Relaxed structures from a DFT study of a vacancy of Pd in free-standing monolayer PdS2 (pentagonal)

They can include metastable forms and reference structures, such as a clean host or a free molecule. Learned potentials proposed many of the starting structures, and made any amorphous part.

A slab (Pd23S48, charge -1, net moment 1 μB), relaxed in r2SCAN+rVV10:
71
Lattice="16.2222 11.0517 0 -16.2222 11.0517 0 0 0 17" pbc="T T F"
S -2.73 3.989 7.829
S 2.676 3.983 7.839
S -1.128 6.748 7.849
S 4.286 6.752 7.843
S 9.683 6.755 7.846
S -2.725 9.514 7.849
S 2.678 9.519 7.849
S 13.497 9.518 7.844
S -11.945 12.287 7.829
S -6.532 12.285 7.839
S -1.129 12.281 7.846
S 8.084 15.049 7.845
S -1.118 1.184 7.884
S -6.546 6.761 7.854
S -8.138 9.517 7.857
S 8.083 9.521 7.851
S 4.271 12.286 7.851
S 9.675 12.279 7.854
S -8.133 15.042 7.855
S -2.723 15.048 7.85
S 2.678 15.049 7.85
S -1.137 17.811 7.855
S 4.25 17.843 7.88
S -13.543 9.611 8.007
Pd -0.564 3.362 8.449
Pd 4.834 3.369 8.48
Pd -3.279 6.14 8.487
Pd 2.14 6.141 8.48
Pd 7.535 6.144 8.496
Pd -8.693 6.15 8.501
Pd -11.409 8.928 8.542
Pd -5.984 8.91 8.498
Pd -0.577 8.903 8.497
Pd 4.827 8.908 8.494
Pd 10.231 8.908 8.496
Pd -8.684 11.672 8.493
Pd -3.277 11.668 8.492
Pd 2.125 11.671 8.496
Pd 7.526 11.674 8.498
Pd 12.933 11.67 8.498
Pd -5.982 14.434 8.495
Pd -0.578 14.434 8.498
Pd 4.826 14.439 8.493
Pd 10.234 14.432 8.491
Pd -3.285 17.198 8.497
Pd 2.109 17.201 8.514
Pd -0.584 19.973 8.519
S 1.569 2.679 8.991
S -3.835 2.774 9.132
S -5.426 5.53 9.134
S -0.002 5.499 9.11
S 5.388 5.532 9.141
S -3.835 8.293 9.144
S 1.57 8.293 9.141
S 6.973 8.295 9.142
S -10.853 11.104 9.11
S -5.426 11.063 9.136
S -0.022 11.056 9.14
S 5.379 11.061 9.145
S -9.245 13.824 9.15
S -3.834 13.821 9.14
S 1.572 13.823 9.143
S 6.974 13.828 9.14
S -5.434 16.587 9.146
S 5.378 16.594 9.14
S -3.84 19.352 9.137
S -9.242 8.301 9.16
S 10.781 11.058 9.151
S 16.191 11.056 9.171
S -0.036 16.589 9.152
S 1.574 19.358 9.16

A slab (Pd23S48, charge -1, net moment 1 μB), relaxed in r2SCAN+rVV10:
71
Lattice="16.2222 11.0517 0 -16.2222 11.0517 0 0 0 17" pbc="T T F"
S -2.727 9.516 7.546
S -1.136 12.293 7.531
S 4.273 12.288 7.529
S 8.085 15.044 7.528
S -2.715 3.977 7.581
S -1.108 6.74 7.609
S 9.669 6.728 7.635
S -6.546 6.769 7.578
S 2.681 9.502 7.576
S 8.083 9.498 7.573
S 13.514 9.527 7.636
S 9.683 12.268 7.554
S -2.729 15.063 7.575
S 2.693 15.087 7.577
S -1.129 17.837 7.61
S 4.275 6.704 7.724
S -6.589 12.282 7.693
S -1.099 1.188 7.779
S -8.171 9.527 7.751
S -8.193 15 7.826
S 4.285 17.889 7.759
S 2.711 3.916 8.036
S -13.445 9.671 8.075
Pd -3.274 6.138 8.203
Pd -0.581 8.914 8.212
Pd 10.229 8.896 8.24
Pd -3.277 11.671 8.202
Pd 2.128 11.675 8.176
Pd 7.53 11.664 8.184
Pd -0.576 14.444 8.196
Pd 4.833 14.435 8.202
Pd 10.232 14.428 8.189
Pd -8.671 6.127 8.263
Pd -5.982 8.911 8.26
Pd 4.823 8.898 8.251
Pd 12.926 11.678 8.28
Pd -5.994 14.425 8.318
Pd -3.279 17.204 8.252
Pd 2.132 17.223 8.308
Pd -0.594 3.378 8.351
Pd 2.134 6.13 8.401
Pd 7.534 6.136 8.358
Pd -0.579 19.987 8.35
Pd -8.694 11.66 8.51
Pd -11.35 8.901 8.62
Pd 4.832 3.341 8.817
S -5.421 5.524 8.837
S -3.824 8.292 8.848
S -0.023 11.073 8.824
S 5.379 11.067 8.83
S 1.574 13.825 8.825
S 6.985 13.815 8.823
S -3.852 2.783 8.877
S 1.556 8.322 8.895
S 6.976 8.318 8.909
S -5.402 11.053 8.912
S 10.764 11.054 8.879
S -3.819 13.819 8.869
S -5.416 16.584 8.925
S -0.03 16.588 8.879
S 5.408 16.555 8.926
S -3.844 19.354 8.905
S -0.048 5.538 8.968
S 1.566 19.358 9.02
S 1.459 2.714 9.132
S 5.409 5.567 9.068
S -9.158 8.233 9.07
S 16.103 11.045 9.142
S -12.211 12.286 9.248
S -9.176 13.818 9.258
S -10.666 10.942 9.472

A slab (Pd23S48, charge -1, net moment 1 μB), relaxed in HSE06:
71
Lattice="16.2796 11.0471 0 -16.2796 11.0471 0 0 0 17" pbc="T T F"
S -2.735 3.989 7.845
S -1.128 1.187 7.894
S 2.687 3.978 7.869
S -1.137 6.744 7.872
S 4.294 6.749 7.866
S 9.711 6.75 7.87
S -6.576 6.757 7.878
S -8.16 9.51 7.887
S -2.728 9.51 7.873
S 2.694 9.514 7.87
S 8.121 9.515 7.872
S 13.558 9.517 7.866
S -12.023 12.28 7.888
S -6.567 12.278 7.869
S -1.142 12.275 7.871
S 4.279 12.28 7.872
S 9.705 12.272 7.873
S -8.159 15.031 7.886
S -2.725 15.041 7.878
S 2.696 15.042 7.874
S 8.12 15.041 7.865
S -1.15 17.801 7.878
S 4.259 17.834 7.904
S -13.574 9.597 8.005
Pd -0.569 3.363 8.454
Pd 4.844 3.367 8.496
Pd -8.724 6.147 8.507
Pd -3.291 6.138 8.49
Pd 2.147 6.137 8.487
Pd 7.561 6.141 8.502
Pd -6.006 8.907 8.507
Pd -0.579 8.899 8.501
Pd 4.844 8.904 8.496
Pd 10.27 8.904 8.498
Pd -8.721 11.665 8.504
Pd -3.29 11.663 8.499
Pd 2.133 11.666 8.5
Pd 7.555 11.669 8.5
Pd 12.986 11.667 8.501
Pd -6.006 14.428 8.506
Pd -0.579 14.428 8.506
Pd 4.844 14.433 8.497
Pd 10.271 14.425 8.492
Pd -3.296 17.191 8.504
Pd 2.118 17.195 8.518
Pd -0.58 19.965 8.517
Pd -11.446 8.921 8.553
S 1.559 2.689 9.007
S 0.004 0.004 9.13
S -3.855 2.776 9.114
S -5.438 5.528 9.119
S 0.005 5.499 9.099
S 5.415 5.532 9.13
S -3.855 8.291 9.132
S 1.569 8.291 9.127
S 6.99 8.292 9.126
S -10.885 11.096 9.117
S -5.439 11.059 9.127
S -0.014 11.052 9.127
S 5.407 11.058 9.129
S 10.831 11.054 9.134
S -9.291 13.814 9.143
S -3.855 13.816 9.13
S 1.571 13.818 9.131
S 6.993 13.823 9.124
S -5.446 16.582 9.136
S -0.029 16.582 9.14
S 5.403 16.588 9.127
S -3.857 19.347 9.121
S 1.579 19.353 9.141
S -9.279 8.294 9.155

A slab (Pd23S48, charge -1, net moment 1 μB), relaxed in HSE06:
71
Lattice="16.2796 11.0471 0 -16.2796 11.0471 0 0 0 17" pbc="T T F"
S -2.721 3.979 7.629
S -6.572 6.762 7.638
S -2.73 9.51 7.604
S 2.693 9.501 7.615
S 8.119 9.496 7.606
S -1.146 12.284 7.585
S 4.281 12.281 7.578
S 9.709 12.263 7.602
S 8.121 15.037 7.583
S -2.729 15.051 7.616
S 2.708 15.074 7.624
S -1.141 17.824 7.637
S -1.119 6.735 7.659
S 4.283 6.706 7.727
S 9.699 6.724 7.656
S 13.57 9.527 7.675
S -6.613 12.272 7.731
S -1.119 1.184 7.808
S -8.183 9.519 7.786
S -8.211 14.987 7.84
S 4.295 17.866 7.779
S 2.72 3.925 8.016
S -13.482 9.649 8.027
Pd -3.284 6.134 8.244
Pd -0.582 8.907 8.244
Pd -3.288 11.666 8.236
Pd 2.136 11.67 8.209
Pd 7.556 11.658 8.211
Pd -0.576 14.437 8.225
Pd 4.85 14.428 8.234
Pd 10.269 14.421 8.224
Pd -8.703 6.125 8.295
Pd 7.56 6.13 8.349
Pd -6.001 8.906 8.296
Pd 4.84 8.892 8.26
Pd 10.265 8.891 8.252
Pd 12.971 11.675 8.306
Pd -6.015 14.418 8.333
Pd -3.29 17.195 8.264
Pd 2.142 17.216 8.321
Pd -0.592 3.372 8.359
Pd 2.146 6.128 8.401
Pd -0.581 19.977 8.362
Pd -8.724 11.656 8.513
Pd -11.393 8.896 8.598
Pd 4.837 3.335 8.78
S -0.013 11.067 8.842
S 5.405 11.058 8.838
S 1.572 13.822 8.843
S 7.001 13.808 8.839
S -3.871 2.784 8.89
S -5.431 5.52 8.861
S -3.844 8.29 8.873
S 1.557 8.316 8.898
S 6.992 8.306 8.893
S 10.808 11.046 8.886
S -5.417 11.05 8.925
S -3.841 13.817 8.877
S -5.432 16.578 8.918
S -0.022 16.585 8.879
S 5.431 16.551 8.933
S -3.864 19.344 8.9
S -0.025 5.527 8.965
S 5.432 5.559 9.027
S 1.578 19.364 8.991
S 1.476 2.717 9.105
S -9.207 8.236 9.068
S 16.17 11.035 9.137
S -12.264 12.272 9.209
S -9.229 13.811 9.234
S -10.718 10.943 9.422

A slab (Pd23S48, charge -2), relaxed in r2SCAN+rVV10:
71
Lattice="16.2222 11.0517 0 -16.2222 11.0517 0 0 0 17" pbc="T T F"
S -11.816 12.314 7.418
S 2.64 3.978 7.747
S -8.117 9.501 7.707
S -6.493 12.297 7.693
S -8.11 15.062 7.733
S -6.535 6.741 7.835
S 4.292 6.758 7.78
S 9.698 6.773 7.846
S -2.714 9.505 7.823
S 2.674 9.524 7.84
S -1.115 12.29 7.829
S -1.127 6.724 7.892
S 8.088 9.531 7.895
S 4.273 12.292 7.876
S 8.093 15.034 7.883
S -2.707 15.071 7.854
S 2.673 15.055 7.873
S -1.135 17.841 7.944
S 4.211 17.855 7.871
S -2.72 3.959 7.983
S 13.502 9.532 8.021
S -13.595 9.637 8.045
S 9.682 12.274 7.974
S -1.111 1.132 8.181
Pd 4.835 3.371 8.283
Pd -8.656 11.665 8.298
Pd 2.159 6.136 8.436
Pd 7.541 6.141 8.437
Pd -5.98 8.909 8.417
Pd -11.424 8.95 8.421
Pd -3.268 11.667 8.439
Pd -5.973 14.438 8.413
Pd -3.278 6.135 8.545
Pd -8.695 6.157 8.465
Pd -0.573 8.896 8.495
Pd 4.823 8.902 8.478
Pd 2.125 11.672 8.501
Pd -0.573 14.44 8.516
Pd 4.822 14.446 8.509
Pd -3.291 17.202 8.549
Pd -0.548 3.341 8.586
Pd 10.222 8.905 8.574
Pd 7.518 11.676 8.559
Pd 10.23 14.434 8.588
Pd 2.09 17.206 8.565
Pd 12.906 11.677 8.698
Pd -0.586 19.973 8.709
S -10.861 11.161 8.82
S 1.624 2.656 8.959
S 5.386 5.502 9.045
S -9.252 8.333 9.025
S -5.433 11.072 9.023
S -9.251 13.812 8.967
S 0.04 5.488 9.135
S -3.844 8.309 9.125
S 1.578 8.289 9.128
S 6.958 8.271 9.136
S -0.023 11.051 9.125
S -3.84 13.813 9.096
S -5.449 16.57 9.138
S 5.376 16.618 9.115
S -5.437 5.55 9.175
S 5.366 11.051 9.169
S 1.574 13.819 9.16
S 6.963 13.836 9.182
S -0.045 16.586 9.214
S -3.855 2.787 9.297
S 10.742 11.044 9.299
S -3.863 19.332 9.253
S 1.607 19.365 9.251
S 16.063 11.026 9.582

A slab (Pd23S48, charge +2, net moment 4 μB), relaxed in HSE06:
71
Lattice="16.2796 11.0471 0 -16.2796 11.0471 0 0 0 17" pbc="T T F"
S -6.551 6.739 7.844
S -8.134 9.526 7.807
S 2.703 9.527 7.843
S -11.951 12.311 7.849
S -6.523 12.268 7.843
S -8.118 15.064 7.827
S 4.308 17.741 7.84
S -2.733 3.974 7.95
S -1.17 6.759 7.87
S 4.276 6.76 7.86
S 9.715 6.756 7.864
S -2.73 9.513 7.867
S 8.115 9.516 7.853
S 13.488 9.479 7.912
S -1.14 12.272 7.87
S 4.283 12.274 7.86
S 9.699 12.282 7.865
S -2.736 15.024 7.867
S 2.682 15.003 7.877
S 8.125 15.032 7.867
S -1.147 17.785 7.886
S 2.714 4.018 8.049
S -13.586 9.545 7.953
S -1.171 1.237 8.078
Pd -11.447 8.868 8.409
Pd 4.903 3.377 8.473
Pd -8.706 6.143 8.476
Pd -3.309 6.142 8.523
Pd 2.115 6.183 8.492
Pd 7.566 6.157 8.486
Pd -5.999 8.9 8.475
Pd -0.58 8.91 8.495
Pd 4.851 8.912 8.486
Pd 10.254 8.906 8.515
Pd 12.939 11.649 8.535
Pd -8.673 11.683 8.466
Pd -3.286 11.664 8.508
Pd 2.132 11.666 8.499
Pd 7.551 11.668 8.489
Pd -5.989 14.426 8.483
Pd -0.586 14.419 8.513
Pd 4.845 14.422 8.504
Pd 10.264 14.431 8.524
Pd 2.149 17.148 8.51
Pd -3.301 17.175 8.513
Pd -0.638 19.954 8.529
Pd -0.568 3.417 8.594
S -10.843 11.047 8.925
S 1.551 19.313 8.954
S 1.571 2.74 9.052
S 5.413 5.546 9.114
S -9.281 8.31 9.051
S -3.86 8.299 9.132
S 1.583 8.329 9.123
S 7.001 8.308 9.131
S -5.434 11.049 9.133
S -0.018 11.058 9.138
S 5.405 11.059 9.128
S -3.85 13.816 9.144
S 6.995 13.819 9.131
S -9.222 13.853 9.088
S -5.45 16.576 9.134
S -0.011 16.571 9.14
S 5.435 16.572 9.13
S -3.881 2.758 9.193
S -5.463 5.545 9.156
S -0.044 5.591 9.161
S 16.215 11.02 9.155
S 10.787 11.063 9.155
S 1.562 13.804 9.156
S -3.897 19.314 9.172

A slab (Pd23S48, charge +1, net moment 3 μB), relaxed in HSE06:
71
Lattice="16.2796 11.0471 0 -16.2796 11.0471 0 0 0 17" pbc="T T F"
S -11.845 12.284 7.706
S -6.565 6.746 7.847
S -1.165 6.746 7.813
S 4.302 6.76 7.813
S 9.717 6.754 7.848
S -8.139 9.529 7.831
S -2.728 9.507 7.839
S 2.706 9.527 7.816
S 8.113 9.52 7.842
S -6.532 12.271 7.836
S -1.137 12.272 7.849
S -8.121 15.054 7.822
S -2.739 3.962 7.892
S 2.759 4.013 7.885
S 13.501 9.481 7.889
S 4.281 12.29 7.864
S 9.695 12.28 7.858
S -2.73 15.03 7.863
S 2.684 15.039 7.912
S 8.116 15.043 7.868
S -1.149 17.796 7.898
S -1.152 1.168 7.953
S 4.271 17.813 7.958
S -13.603 9.674 8.334
Pd -0.557 3.359 8.424
Pd 4.917 3.369 8.392
Pd 2.135 6.157 8.403
Pd -3.298 6.13 8.484
Pd -8.716 6.153 8.492
Pd 7.569 6.153 8.466
Pd -5.997 8.901 8.471
Pd -0.577 8.894 8.452
Pd 4.85 8.912 8.46
Pd 10.252 8.905 8.496
Pd 12.944 11.649 8.505
Pd -8.678 11.681 8.478
Pd -3.283 11.66 8.484
Pd 2.133 11.665 8.484
Pd 7.548 11.671 8.484
Pd -5.988 14.426 8.474
Pd -0.585 14.418 8.51
Pd 4.842 14.437 8.52
Pd 10.262 14.43 8.502
Pd -3.303 17.178 8.508
Pd -11.456 8.926 8.576
Pd 2.13 17.174 8.584
Pd -0.652 19.961 8.601
S 1.589 2.616 8.687
S -0.007 5.523 9.032
S -10.858 11.117 9.047
S -3.878 2.755 9.149
S -5.45 5.538 9.128
S 5.417 5.537 9.084
S -9.272 8.32 9.091
S -3.851 8.288 9.104
S 1.581 8.295 9.063
S 6.996 8.302 9.108
S -0.016 11.042 9.103
S -5.429 11.051 9.113
S 5.403 11.059 9.117
S 10.795 11.06 9.137
S -3.848 13.81 9.126
S 6.993 13.822 9.131
S -9.233 13.85 9.094
S -5.452 16.576 9.121
S 1.505 19.314 9.115
S 1.559 13.802 9.154
S -0.038 16.567 9.167
S 5.432 16.583 9.166
S -3.897 19.322 9.154
S 16.107 11.044 9.294

A slab (Pd23S48, charge -2), relaxed in HSE06:
71
Lattice="16.2796 11.0471 0 -16.2796 11.0471 0 0 0 17" pbc="T T F"
S -11.862 12.328 7.413
S -8.141 9.49 7.735
S -6.526 12.292 7.724
S 2.644 3.975 7.779
S 4.306 6.757 7.8
S -2.721 9.503 7.828
S -1.128 12.284 7.844
S -8.133 15.055 7.766
S -6.569 6.738 7.852
S -1.14 6.724 7.877
S 9.724 6.767 7.876
S 2.694 9.522 7.852
S 8.124 9.525 7.923
S 4.282 12.287 7.906
S 2.694 15.043 7.906
S 8.126 15.027 7.907
S -2.71 15.062 7.878
S 4.223 17.834 7.911
S -2.729 3.957 7.975
S -13.625 9.572 7.969
S 9.708 12.265 7.991
S -1.147 17.824 7.964
S 13.566 9.532 8.056
S -1.117 1.128 8.212
Pd 4.847 3.374 8.284
Pd -8.694 11.658 8.298
Pd 2.167 6.137 8.424
Pd -11.459 8.941 8.415
Pd -6.002 8.904 8.42
Pd -3.281 11.662 8.438
Pd -5.996 14.431 8.427
Pd -3.289 6.132 8.523
Pd 7.565 6.138 8.453
Pd -8.726 6.153 8.477
Pd -0.578 8.893 8.473
Pd 4.84 8.9 8.483
Pd 2.132 11.666 8.502
Pd -0.575 14.432 8.522
Pd 4.842 14.439 8.53
Pd -0.556 3.344 8.585
Pd 10.262 8.901 8.58
Pd 7.546 11.67 8.566
Pd 10.267 14.427 8.582
Pd -3.301 17.194 8.554
Pd 2.098 17.195 8.578
Pd 12.959 11.675 8.705
Pd -0.582 19.958 8.719
S -10.898 11.157 8.788
S -9.301 13.799 8.948
S 1.61 2.713 9.032
S 5.411 5.507 9.041
S -9.286 8.327 9.025
S -5.443 11.066 9.013
S -5.445 5.547 9.148
S 0.041 5.498 9.09
S -3.861 8.304 9.095
S 1.571 8.288 9.097
S 6.974 8.27 9.129
S -0.017 11.044 9.098
S -3.859 13.807 9.083
S -5.459 16.565 9.132
S 5.405 16.608 9.124
S 5.393 11.048 9.161
S 1.571 13.81 9.152
S 6.986 13.83 9.175
S -0.04 16.575 9.204
S -3.881 19.325 9.24
S 1.621 19.358 9.223
S -3.874 2.795 9.266
S 10.792 11.041 9.281
S 16.128 11.005 9.587

A slab (Pd23S48, charge +2, net moment 4 μB), relaxed in rev-vdW-DF2:
71
Lattice="16.3053 11.1023 0 -16.3053 11.1023 0 0 0 17" pbc="T T F"
S -6.566 6.785 7.832
S -1.16 6.79 7.831
S 4.3 6.794 7.835
S 9.736 6.789 7.835
S -8.159 9.577 7.828
S 2.7 9.577 7.823
S 8.124 9.569 7.822
S -6.54 12.335 7.835
S 4.293 12.346 7.838
S 9.721 12.343 7.829
S -11.95 12.361 7.809
S -8.148 15.131 7.832
S 8.129 15.121 7.838
S -1.148 1.206 7.927
S -2.749 3.994 7.872
S 2.71 4.018 7.916
S 13.526 9.538 7.856
S -2.742 9.561 7.851
S -1.138 12.337 7.854
S -2.747 15.101 7.852
S 2.683 15.105 7.871
S -1.148 17.885 7.869
S 4.301 17.883 7.875
S -13.605 9.647 8.024
Pd -0.571 3.394 8.497
Pd 4.889 3.389 8.475
Pd -8.726 6.18 8.5
Pd -3.309 6.165 8.498
Pd 2.134 6.187 8.462
Pd 7.578 6.184 8.491
Pd -6.009 8.946 8.496
Pd -0.58 8.944 8.491
Pd -11.463 8.951 8.503
Pd 4.858 8.955 8.477
Pd 10.274 8.95 8.501
Pd -8.704 11.736 8.494
Pd -3.294 11.719 8.513
Pd 2.136 11.724 8.499
Pd 7.565 11.728 8.484
Pd 12.976 11.711 8.505
Pd -6.003 14.497 8.498
Pd -0.587 14.493 8.521
Pd 4.851 14.504 8.506
Pd 10.281 14.501 8.503
Pd -3.307 17.264 8.507
Pd 2.137 17.26 8.537
Pd -0.618 20.058 8.525
S 1.57 2.698 8.976
S -0.03 5.565 9.124
S 5.419 5.563 9.13
S 1.588 8.342 9.127
S 7.018 8.347 9.147
S -9.285 8.351 9.127
S -10.886 11.139 9.073
S 5.409 11.11 9.144
S -9.255 13.909 9.143
S 7.013 13.886 9.147
S 1.561 19.429 9.084
S -3.876 2.769 9.17
S -5.469 5.56 9.166
S -3.858 8.327 9.16
S -5.45 11.105 9.17
S -0.022 11.101 9.16
S 10.811 11.113 9.163
S 16.221 11.086 9.191
S -3.853 13.878 9.176
S 1.572 13.87 9.175
S -5.465 16.659 9.164
S -0.029 16.654 9.163
S 5.431 16.657 9.168
S -3.886 19.419 9.167

A slab (Pd23S48, charge +1, net moment 3 μB), relaxed in rev-vdW-DF2:
71
Lattice="16.3053 11.1023 0 -16.3053 11.1023 0 0 0 17" pbc="T T F"
S -6.569 6.786 7.835
S 9.731 6.788 7.839
S 13.54 9.548 7.843
S -8.164 9.574 7.834
S 2.696 9.567 7.842
S 8.125 9.567 7.836
S -6.552 12.335 7.839
S 4.29 12.341 7.836
S 9.721 12.342 7.831
S -11.984 12.366 7.839
S -8.158 15.127 7.849
S -2.743 15.104 7.844
S 2.688 15.102 7.835
S 8.13 15.118 7.838
S -1.148 17.883 7.843
S 4.301 17.889 7.84
S -1.138 1.208 7.908
S -2.739 4.001 7.871
S 2.697 4.01 7.92
S -1.15 6.786 7.851
S 4.29 6.791 7.862
S -13.6 9.63 7.945
S -2.735 9.561 7.855
S -1.138 12.333 7.852
Pd -0.568 3.394 8.5
Pd 4.874 3.389 8.508
Pd -8.728 6.177 8.495
Pd -3.306 6.168 8.504
Pd 2.132 6.184 8.502
Pd 7.575 6.181 8.503
Pd -6.012 8.946 8.497
Pd -0.578 8.945 8.509
Pd 10.279 8.95 8.5
Pd -11.466 8.952 8.495
Pd 4.855 8.953 8.5
Pd -8.716 11.732 8.494
Pd -3.294 11.719 8.514
Pd 2.136 11.723 8.503
Pd 7.565 11.727 8.489
Pd 12.988 11.715 8.504
Pd -6.008 14.497 8.502
Pd -0.583 14.494 8.503
Pd 4.849 14.502 8.494
Pd 10.283 14.5 8.503
Pd -3.303 17.266 8.499
Pd 2.139 17.263 8.497
Pd -0.602 20.058 8.49
S 1.566 2.714 9.049
S -9.296 8.344 9.125
S -10.897 11.137 9.087
S 7.006 13.886 9.147
S -0.018 16.656 9.139
S 5.421 16.662 9.149
S 1.576 19.439 9.078
S -3.87 2.771 9.163
S -5.465 5.559 9.164
S -0.03 5.557 9.158
S 5.419 5.563 9.157
S -3.86 8.328 9.161
S 1.583 8.344 9.168
S 7.015 8.342 9.158
S -5.451 11.104 9.169
S -0.019 11.105 9.169
S 5.41 11.114 9.152
S 10.824 11.111 9.16
S 16.257 11.082 9.154
S -9.268 13.898 9.156
S -3.854 13.879 9.166
S 1.576 13.881 9.162
S -5.459 16.659 9.162
S -3.875 19.423 9.151

A slab (Pd23S48, net moment 2 μB), relaxed in rev-vdW-DF2:
71
Lattice="16.3053 11.1023 0 -16.3053 11.1023 0 0 0 17" pbc="T T F"
S 2.7 4.04 7.85
S -6.578 6.786 7.84
S -1.141 6.783 7.844
S 4.304 6.803 7.843
S 9.734 6.791 7.839
S -8.179 9.577 7.832
S -2.738 9.559 7.831
S 2.699 9.569 7.849
S 8.132 9.573 7.845
S 13.562 9.551 7.847
S -6.576 12.339 7.842
S -1.145 12.333 7.83
S 9.728 12.346 7.847
S -12.057 12.391 7.847
S -8.167 15.124 7.845
S -2.743 15.109 7.842
S 2.697 15.1 7.832
S -1.152 17.877 7.848
S -1.092 1.194 7.929
S -2.718 3.997 7.876
S -13.648 9.596 7.94
S 4.295 12.342 7.853
S 8.134 15.12 7.856
S 4.276 17.903 7.862
Pd -0.541 3.382 8.494
Pd 4.866 3.407 8.477
Pd -8.735 6.181 8.502
Pd -3.298 6.165 8.496
Pd 2.149 6.195 8.497
Pd 7.578 6.182 8.498
Pd -6.02 8.947 8.487
Pd -0.582 8.946 8.498
Pd -11.493 8.964 8.505
Pd 4.858 8.958 8.507
Pd 10.289 8.951 8.498
Pd -8.744 11.736 8.485
Pd -3.301 11.717 8.492
Pd 2.136 11.724 8.5
Pd 7.573 11.731 8.508
Pd 13.016 11.713 8.514
Pd -6.017 14.497 8.501
Pd -0.586 14.49 8.493
Pd 4.854 14.502 8.501
Pd 10.292 14.501 8.512
Pd -3.306 17.266 8.502
Pd 2.123 17.253 8.503
Pd -0.594 20.041 8.522
S 1.615 2.75 9.059
S -0.004 5.545 9.137
S -9.316 8.349 9.122
S -3.862 8.328 9.143
S -0.023 11.106 9.147
S -10.941 11.152 9.069
S 1.572 19.408 9.149
S -3.855 2.769 9.166
S -5.455 5.56 9.159
S 5.424 5.571 9.152
S 1.575 8.347 9.167
S 7.015 8.339 9.158
S -5.456 11.103 9.152
S 5.417 11.115 9.17
S 10.848 11.109 9.156
S -9.29 13.897 9.152
S -3.86 13.875 9.155
S 1.573 13.879 9.151
S 7.01 13.889 9.168
S -0.032 16.645 9.157
S -5.462 16.657 9.16
S 5.413 16.665 9.155
S -3.867 19.426 9.153
S 0.024 22.16 9.151

A slab (Pd23S48, charge -1, net moment 1 μB), relaxed in rev-vdW-DF2:
71
Lattice="16.3053 11.1023 0 -16.3053 11.1023 0 0 0 17" pbc="T T F"
S -2.742 4.011 7.824
S 2.692 4.003 7.84
S 4.304 6.784 7.845
S 9.73 6.788 7.843
S -2.735 9.56 7.848
S 8.128 9.566 7.85
S 13.571 9.565 7.838
S -6.57 12.344 7.836
S -1.138 12.34 7.843
S 4.29 12.344 7.847
S -2.734 15.12 7.846
S 2.696 15.121 7.843
S 8.129 15.12 7.841
S -1.147 17.897 7.848
S -1.127 1.195 7.868
S -6.583 6.795 7.852
S -1.136 6.782 7.85
S -8.176 9.563 7.856
S 2.695 9.564 7.85
S -12.026 12.34 7.855
S 9.722 12.337 7.852
S -8.173 15.113 7.855
S 4.271 17.93 7.874
S -13.605 9.667 8.017
Pd -0.569 3.379 8.451
Pd 4.857 3.382 8.494
Pd -8.737 6.177 8.507
Pd -3.297 6.169 8.493
Pd 2.15 6.169 8.492
Pd 7.574 6.172 8.503
Pd -0.579 8.944 8.507
Pd 4.852 8.947 8.503
Pd 10.285 8.948 8.501
Pd -6.014 8.951 8.505
Pd -8.729 11.725 8.502
Pd -3.293 11.722 8.497
Pd 2.136 11.724 8.502
Pd 7.565 11.727 8.505
Pd 13.001 11.723 8.501
Pd -6.013 14.5 8.501
Pd -0.58 14.501 8.502
Pd 4.851 14.505 8.495
Pd 10.286 14.497 8.496
Pd -3.302 17.277 8.502
Pd 2.121 17.279 8.514
Pd -0.585 20.067 8.516
Pd -11.464 8.967 8.552
S 1.57 2.679 8.992
S -3.857 2.784 9.144
S 0 5.519 9.129
S -5.451 5.552 9.148
S -10.905 11.149 9.138
S -3.86 19.438 9.15
S -0.01 0.007 9.157
S 5.419 5.552 9.159
S -9.291 8.334 9.176
S -3.857 8.328 9.16
S 1.575 8.328 9.16
S 7.006 8.329 9.158
S -5.45 11.111 9.15
S -0.018 11.105 9.156
S 5.41 11.109 9.16
S 10.842 11.105 9.165
S -9.297 13.883 9.168
S -3.857 13.882 9.153
S 1.577 13.884 9.154
S 7.007 13.888 9.153
S -5.458 16.66 9.16
S -0.032 16.663 9.161
S 5.408 16.667 9.151
S 1.58 19.445 9.17

A slab (Pd23S48, charge -2), relaxed in rev-vdW-DF2:
71
Lattice="16.3053 11.1023 0 -16.3053 11.1023 0 0 0 17" pbc="T T F"
S -11.884 12.35 7.461
S 2.67 3.996 7.702
S 4.313 6.792 7.746
S -8.16 9.547 7.743
S -6.53 12.351 7.708
S -8.147 15.126 7.727
S -6.579 6.779 7.843
S 9.748 6.804 7.825
S -2.727 9.554 7.818
S 2.691 9.574 7.817
S -1.125 12.351 7.83
S -2.74 3.983 7.928
S -1.138 6.762 7.856
S 8.133 9.578 7.864
S 9.724 12.335 7.944
S 4.289 12.357 7.867
S -2.717 15.141 7.858
S 2.69 15.134 7.891
S 8.132 15.111 7.878
S 4.23 17.95 7.91
S 13.575 9.572 7.992
S -1.141 17.923 7.952
S -1.128 1.136 8.112
S -13.65 9.709 8.124
Pd 4.863 3.382 8.282
Pd -8.695 11.72 8.34
Pd 2.171 6.161 8.402
Pd 7.581 6.168 8.421
Pd -6.009 8.949 8.441
Pd -6.003 14.502 8.423
Pd -0.556 3.355 8.522
Pd -8.74 6.184 8.495
Pd -3.294 6.163 8.523
Pd -0.575 8.936 8.483
Pd 4.848 8.943 8.459
Pd -11.477 8.992 8.488
Pd -3.283 11.721 8.454
Pd 2.136 11.725 8.5
Pd 7.555 11.728 8.543
Pd -0.577 14.505 8.532
Pd 4.847 14.513 8.525
Pd 10.274 8.946 8.555
Pd 10.281 14.5 8.572
Pd -3.308 17.28 8.554
Pd 2.101 17.287 8.6
Pd 12.967 11.728 8.656
Pd -0.592 20.066 8.71
S 1.617 2.637 8.88
S -10.905 11.213 8.89
S 5.416 5.527 9.032
S -9.302 13.88 8.994
S 0.044 5.499 9.101
S -3.86 8.34 9.137
S 1.584 8.315 9.113
S 6.991 8.306 9.122
S -9.294 8.365 9.087
S -5.453 11.118 9.056
S -0.018 11.094 9.135
S -3.863 13.875 9.119
S -5.476 16.647 9.145
S -5.455 5.566 9.178
S 5.397 11.095 9.166
S 1.578 13.875 9.183
S 6.998 13.891 9.192
S -0.045 16.657 9.244
S 5.409 16.686 9.157
S -3.874 2.796 9.266
S 10.801 11.093 9.283
S -3.888 19.423 9.25
S 1.599 19.452 9.298
S 16.153 11.096 9.539
